Relaxed structures from a DFT study of these cases:
- Ta in place of one Si atom in the top plane of the Si-terminated IrSi(011) surface; axes b < a < c
- Ta in place of one Si atom 1.5 Å below the Si-terminated IrSi(011) surface; axes b < a < c
- Ta in place of one Si atom 2.7 Å below the Si-terminated IrSi(011) surface; axes b < a < c
- Ta in place of one Si atom 4.5 Å below the Si-terminated IrSi(011) surface; axes b < a < c

They can include metastable forms, forms that only their symmetry keeps from distorting, and reference structures, such as a clean host or a free molecule. Many lattices were held, and may come from another functional. Learned potentials proposed many of the starting structures, and made any amorphous part.

A slab (32 Ir, 31 Si and 1 Ta atoms), relaxed in rev-vdW-DF2 with the first 20 atoms held:
64
Lattice="9.0045 0 0 -2.1388 8.7468 0 0 0 24.1" pbc="T T F"
Si 1.628 0.965 5.5
Si 7.384 2.563 5.5
Si 5.061 5.339 5.5
Si 1.812 6.936 5.5
Ir 3.87 0.513 6.288
Ir 8.356 0.492 6.288
Ir 2.784 4.865 6.288
Ir 7.303 4.887 6.288
Ir 0.675 2.987 6.55
Ir 5.194 3.008 6.55
Ir -0.377 7.381 6.55
Ir 4.108 7.36 6.55
Si 6.166 0.937 7.338
Si 2.918 2.535 7.338
Si 0.594 5.311 7.338
Si 6.351 6.908 7.338
Si 2.835 0.018 8.418
Si 8.591 1.615 8.418
Si 6.268 4.391 8.418
Si 3.02 5.989 8.418
Ir -0.479 3.928 9.249
Ir 4.001 3.91 9.238
Ir -1.574 8.284 9.237
Ir 2.954 8.302 9.243
Ir 1.887 2.026 9.466
Ir 6.412 2.062 9.457
Ir 0.838 6.43 9.466
Ir 5.318 6.405 9.459
Si 4.145 1.591 10.227
Si 1.804 4.351 10.239
Si -1.438 5.962 10.245
Si 5.234 8.727 10.244
Si 0.743 0.696 11.342
Si 7.429 3.472 11.342
Si 4.19 5.084 11.335
Si 1.855 7.838 11.337
Ir 0.67 3.013 12.131
Ir 5.149 3.005 12.12
Ir -0.428 7.379 12.131
Ir 4.103 7.399 12.127
Ir 3.041 1.113 12.293
Ir 7.553 1.145 12.34
Ir 1.984 5.528 12.333
Ir 6.474 5.493 12.332
Si 5.276 0.694 13.141
Si 2.944 3.427 13.089
Si -0.275 5.063 13.144
Si 6.381 7.816 13.156
Si -0.406 2.485 14.28
Si 5.403 4.148 14.296
Si 3.047 6.877 14.277
Si -0.135 8.485 14.302
Ir 1.889 2.137 14.93
Ir 6.323 2.001 14.988
Ir 0.799 6.285 15.034
Ir 5.366 6.471 14.971
Ir 3.151 4.61 15.13
Ir 4.208 0.163 15.185
Ir 8.794 0.215 15.219
Ir 7.659 4.521 15.183
Si 4.131 2.536 15.839
Si 4.334 8.465 15.815
Si -1.393 6.873 15.858
Ta 0.88 4.034 16.268

A slab (32 Ir, 31 Si and 1 Ta atoms), relaxed in rev-vdW-DF2 with the first 20 atoms held:
64
Lattice="9.0045 0 0 -2.1388 8.7468 0 0 0 24.1" pbc="T T F"
Si 1.628 0.965 5.5
Si 7.384 2.563 5.5
Si 5.061 5.339 5.5
Si 1.812 6.936 5.5
Ir 3.87 0.513 6.288
Ir 8.356 0.492 6.288
Ir 2.784 4.865 6.288
Ir 7.303 4.887 6.288
Ir 0.675 2.987 6.55
Ir 5.194 3.008 6.55
Ir -0.377 7.381 6.55
Ir 4.108 7.36 6.55
Si 6.166 0.937 7.338
Si 2.918 2.535 7.338
Si 0.594 5.311 7.338
Si 6.351 6.908 7.338
Si 2.835 0.018 8.418
Si 8.591 1.615 8.418
Si 6.268 4.391 8.418
Si 3.02 5.989 8.418
Ir -0.47 3.928 9.224
Ir -1.572 8.282 9.23
Ir 2.952 8.317 9.203
Ir 4.004 3.934 9.278
Ir 6.421 2.069 9.441
Ir 0.846 6.44 9.41
Ir 1.906 2.051 9.474
Ir 5.306 6.42 9.47
Si 4.176 1.592 10.204
Si 7.556 5.911 10.178
Si 1.806 4.402 10.309
Si 5.218 8.73 10.279
Si 0.767 0.727 11.324
Si 1.96 7.807 11.337
Si 7.495 3.43 11.355
Si 4.227 5.068 11.394
Ir -0.408 7.355 11.885
Ir 0.715 3.013 12.145
Ir 5.209 2.983 12.129
Ir 3.068 1.139 12.267
Ir 6.553 5.474 12.319
Ir 4.131 7.357 12.27
Ir 7.614 1.095 12.386
Ir 2.029 5.502 12.489
Si 3.048 3.407 13.249
Si 6.489 7.773 13.182
Si 5.321 0.675 13.303
Si -0.229 5.035 13.261
Ta 0.307 8.159 14.195
Si -0.028 2.291 14.331
Si 5.776 3.957 14.315
Si 3.341 6.659 14.46
Ir 6.721 1.802 15.142
Ir 2.317 1.866 15.113
Ir 5.711 6.277 15.081
Ir 0.205 0.001 15.256
Ir 3.552 4.392 15.341
Ir -0.993 4.307 15.383
Ir 1.151 6.14 15.424
Ir 2.457 8.721 15.525
Si 4.565 2.354 15.946
Si 4.751 8.28 15.896
Si 1.264 3.788 15.967
Si -1.09 6.64 16.034

A slab (32 Ir, 31 Si and 1 Ta atoms), relaxed in rev-vdW-DF2 with the first 20 atoms held:
64
Lattice="9.0045 0 0 -2.1388 8.7468 0 0 0 24.1" pbc="T T F"
Si 1.628 0.965 5.5
Si 7.384 2.563 5.5
Si 5.061 5.339 5.5
Si 1.812 6.936 5.5
Ir 3.87 0.513 6.288
Ir 8.356 0.492 6.288
Ir 2.784 4.865 6.288
Ir 7.303 4.887 6.288
Ir 0.675 2.987 6.55
Ir 5.194 3.008 6.55
Ir -0.377 7.381 6.55
Ir 4.108 7.36 6.55
Si 6.166 0.937 7.338
Si 2.918 2.535 7.338
Si 0.594 5.311 7.338
Si 6.351 6.908 7.338
Si 2.835 0.018 8.418
Si 8.591 1.615 8.418
Si 6.268 4.391 8.418
Si 3.02 5.989 8.418
Ir 4.003 3.907 9.19
Ir -1.579 8.273 9.214
Ir 2.94 8.313 9.225
Ir -0.491 3.917 9.252
Ir 1.888 2.022 9.433
Ir 6.396 2.054 9.494
Ir 0.84 6.427 9.457
Ir 5.315 6.396 9.451
Si 1.827 4.332 10.199
Si 4.119 1.602 10.294
Si -1.443 5.954 10.286
Si 5.242 8.709 10.253
Si 0.819 0.633 11.333
Si 4.262 4.994 11.333
Si 1.941 7.844 11.34
Si 7.435 3.424 11.362
Ir 0.717 2.98 12.014
Ir -0.343 7.346 12.136
Ir 2.013 5.527 12.24
Ir 4.168 7.32 12.155
Ir 7.627 1.083 12.344
Ir 5.172 2.979 12.289
Ir 3.132 1.063 12.434
Ir 6.578 5.434 12.418
Si 5.393 0.59 13.247
Si -0.176 4.993 13.208
Si 6.472 7.751 13.216
Ta 2.918 3.489 13.463
Si -0.007 2.267 14.288
Si 3.356 6.584 14.361
Si 0.167 8.268 14.355
Si 5.715 3.931 14.452
Ir 6.685 1.759 15.077
Ir 1.119 6.096 15.092
Ir 5.66 6.238 15.172
Ir 0.087 0.001 15.306
Ir 2.234 1.815 15.347
Ir -1.022 4.285 15.299
Ir 2.392 8.662 15.333
Ir 3.561 4.388 15.667
Si -1.077 6.642 15.87
Si 4.652 8.236 15.894
Si 4.548 2.238 16.007
Si 1.191 3.844 16.024

A slab (32 Ir, 31 Si and 1 Ta atoms), relaxed in rev-vdW-DF2 with the first 20 atoms held:
64
Lattice="9.0045 0 0 -2.1388 8.7468 0 0 0 24.1" pbc="T T F"
Si 1.628 0.965 5.5
Si 7.384 2.563 5.5
Si 5.061 5.339 5.5
Si 1.812 6.936 5.5
Ir 3.87 0.513 6.288
Ir 8.356 0.492 6.288
Ir 2.784 4.865 6.288
Ir 7.303 4.887 6.288
Ir 0.675 2.987 6.55
Ir 5.194 3.008 6.55
Ir -0.377 7.381 6.55
Ir 4.108 7.36 6.55
Si 6.166 0.937 7.338
Si 2.918 2.535 7.338
Si 0.594 5.311 7.338
Si 6.351 6.908 7.338
Si 2.835 0.018 8.418
Si 8.591 1.615 8.418
Si 6.268 4.391 8.418
Si 3.02 5.989 8.418
Ir -1.613 8.284 9.061
Ir -0.5 3.926 9.22
Ir 4 3.922 9.234
Ir 2.911 8.297 9.266
Ir 1.856 2.073 9.414
Ir 6.392 2.037 9.456
Ir 0.807 6.441 9.483
Ir 5.334 6.398 9.455
Si 1.843 4.382 10.343
Si 5.261 8.716 10.315
Si 4.112 1.564 10.414
Si -1.424 5.92 10.355
Ta 1.215 0.319 11.315
Si 7.77 3.225 11.385
Si 4.53 4.797 11.408
Si 2.199 7.576 11.432
Ir 5.537 2.729 12.325
Ir 1.015 2.765 12.283
Ir 4.443 7.119 12.28
Ir 8.001 0.833 12.457
Ir 2.364 5.206 12.518
Ir 6.856 5.235 12.517
Ir 0.022 7.036 12.468
Ir 3.442 0.838 12.669
Si 5.722 0.401 13.291
Si 0.071 4.731 13.345
Si 3.329 3.187 13.36
Si 6.736 7.531 13.377
Si 0.082 2.159 14.473
Si 5.859 3.847 14.48
Si 3.486 6.527 14.457
Si 0.27 8.219 14.568
Ir 6.802 1.677 15.104
Ir 2.37 1.792 15.238
Ir 1.207 6.049 15.161
Ir 5.799 6.152 15.205
Ir -0.91 4.204 15.411
Ir 3.651 4.292 15.433
Ir 2.524 8.599 15.352
Ir -1.936 8.663 15.452
Si 4.642 2.195 15.992
Si 1.351 3.783 16.019
Si -0.968 6.551 16.03
Si 4.768 8.154 15.978
